Relaxed crystal structures

Cs2Rb5O2Br3 (I4/mmm), relaxed in r2SCAN:
{"group": "I4/mmm", "cell": {"a": 5.507, "c": 28.774}, "sites": [["Cs", "4e", 0, 0, 0.1905], ["Rb", "2a", 0, 0, 0], ["Rb", "8g", 0, 0.5, 0.0932], ["O", "4e", 0, 0, 0.0965], ["Br", "2b", 0, 0, 0.5], ["Br", "4e", 0, 0, 0.3256]]}

Rb2K5O2Br3 (I4/mmm), relaxed in r2SCAN:
{"group": "I4/mmm", "cell": {"a": 5.189, "c": 27.592}, "sites": [["Rb", "4e", 0, 0, 0.1911], ["K", "2a", 0, 0, 0], ["K", "8g", 0, 0.5, 0.093], ["O", "4e", 0, 0, 0.0946], ["Br", "2b", 0, 0, 0.5], ["Br", "4e", 0, 0, 0.3205]]}

Rb3Ca2Cl7 (I4/mmm), relaxed in r2SCAN:
{"group": "I4/mmm", "cell": {"a": 5.352, "c": 27.097}, "sites": [["Rb", "2a", 0, 0, 0], ["Rb", "4e", 0, 0, 0.1821], ["Ca", "4e", 0, 0, 0.3998], ["Cl", "2b", 0, 0, 0.5], ["Cl", "4e", 0, 0, 0.301], ["Cl", "8g", 0, 0.5, 0.0967]]}

K3Mg2Cl7 (I4/mmm), relaxed in r2SCAN:
{"group": "I4/mmm", "cell": {"a": 4.957, "c": 25.414}, "sites": [["K", "2a", 0, 0, 0], ["K", "4e", 0, 0, 0.1818], ["Mg", "4e", 0, 0, 0.4005], ["Cl", "2b", 0, 0, 0.5], ["Cl", "4e", 0, 0, 0.3038], ["Cl", "8g", 0, 0.5, 0.0961]]}

Cs3Ca2I2Br5 (I4/mmm), relaxed in r2SCAN:
{"group": "I4/mmm", "cell": {"a": 5.714, "c": 30.562}, "sites": [["Cs", "2a", 0, 0, 0], ["Cs", "4e", 0, 0, 0.177], ["Ca", "4e", 0, 0, 0.4059], ["I", "4e", 0, 0, 0.3041], ["Br", "2b", 0, 0, 0.5], ["Br", "8g", 0, 0.5, 0.0914]]}
